Relaxed surfaces of GaAlNa2S4 (I-42m)

Miller indices refer to the conventional cell with roughly a = 7.3 Å, c = 5.9 Å. A slab's termination, or an adsorbate's site, needn't be the most stable one. Unless it was free, the lattice is the bulk crystal's, which may come from another functional.

A (110) slab (6 Al, 6 Ga, 12 Na and 24 S atoms), relaxed in r2SCAN:
48
Lattice="6.0788 0 0 0 10.2723 0 0 0 30.2284" pbc="T T F"
Na 6.076 2.55 7.949
Na 6.076 7.723 7.949
S 4.726 0 8.206
S 1.316 5.136 8.215
Al 3.152 0 9.873
Ga 2.932 5.136 9.877
Ga 0.09 0 10.032
S 1.623 1.687 9.984
S 4.491 3.449 10.001
Al 5.995 5.136 10.028
S 4.491 6.824 10.001
S 1.623 8.585 9.984
S 4.572 0 11.656
S 1.477 5.136 11.66
Na 3.038 2.567 12.516
Na 3.038 7.705 12.516
Na 6.077 2.573 12.578
Na 6.077 7.699 12.578
S 1.503 0 13.403
S 4.543 5.136 13.41
Al 0.003 0 15.114
Ga 3.037 0 15.109
S 4.576 1.706 15.113
S 1.536 3.431 15.116
Al 3.042 5.136 15.114
Ga 6.077 5.136 15.12
S 1.536 6.842 15.116
S 4.576 8.567 15.113
S 1.504 0 16.819
S 4.542 5.136 16.825
Na 3.038 2.563 17.651
Na 6.078 2.569 17.712
Na 3.038 7.71 17.651
Na 6.078 7.703 17.712
S 4.516 0 18.568
S 1.532 5.136 18.573
Al 2.955 0 20.2
S 1.452 1.687 20.227
S 4.662 3.449 20.245
Ga 3.129 5.136 20.197
S 4.662 6.823 20.245
S 1.452 8.585 20.227
Ga 5.971 0 20.351
Al 0.113 5.136 20.355
S 4.355 0 22.014
S 1.687 5.136 22.023
Na 3.037 2.586 22.279
Na 3.037 7.686 22.279

A (110) slab (3 Al, 3 Ga, 6 Na and 12 S atoms), relaxed in r2SCAN with the first 11 atoms held:
24
Lattice="5.9681 0 0 2.8722 5.2315 0 0 0 29.3677" pbc="T T F"
S 3.655 3.909 11.685
Na 2.21 1.308 12.546
Na 6.63 3.924 12.546
S 5.203 1.294 13.407
Al 0 0 15.114
Ga 4.42 2.616 15.114
S 2.168 3.068 15.114
S 5.107 4.807 15.114
S 5.203 1.294 16.822
Na 2.21 1.308 17.682
Na 6.63 3.924 17.682
Na 2.154 1.279 7.681
Na 6.682 3.958 7.681
S 3.657 3.906 8.201
S 3.722 0.467 9.925
S 6.64 2.194 9.925
Al 4.407 2.638 9.985
Ga 2.881 5.217 10.005
S 3.645 3.926 18.432
S 3.731 0.476 20.087
S 6.627 2.19 20.087
Ga 5.967 0.001 20.225
Al 4.403 2.645 20.193
S 3.647 3.921 21.87

A (100) slab (3 Al, 3 Ga, 6 Na and 12 S atoms), relaxed in r2SCAN:
24
Lattice="6.0788 0 0 0 7.2636 0 0 0 24.4982" pbc="T T F"
S 1.538 1.333 7.352
S 4.541 5.931 7.352
Ga 0 0 8.4
Al 3.039 0 8.417
Na 0 3.632 8.756
Na 3.039 3.632 8.819
S 4.545 1.245 9.62
S 1.534 6.018 9.62
S 1.502 2.384 11.084
S 4.577 4.88 11.084
Na 0 0 12.249
Na 3.039 0 12.249
Al 0 3.632 12.249
Ga 3.039 3.632 12.249
S 4.577 2.384 13.414
S 1.502 4.88 13.414
S 1.534 1.245 14.878
S 4.545 6.018 14.878
Na 0 3.632 15.742
Na 3.039 3.632 15.68
Ga 0 0 16.099
Al 3.039 0 16.081
S 4.541 1.333 17.146
S 1.538 5.931 17.146
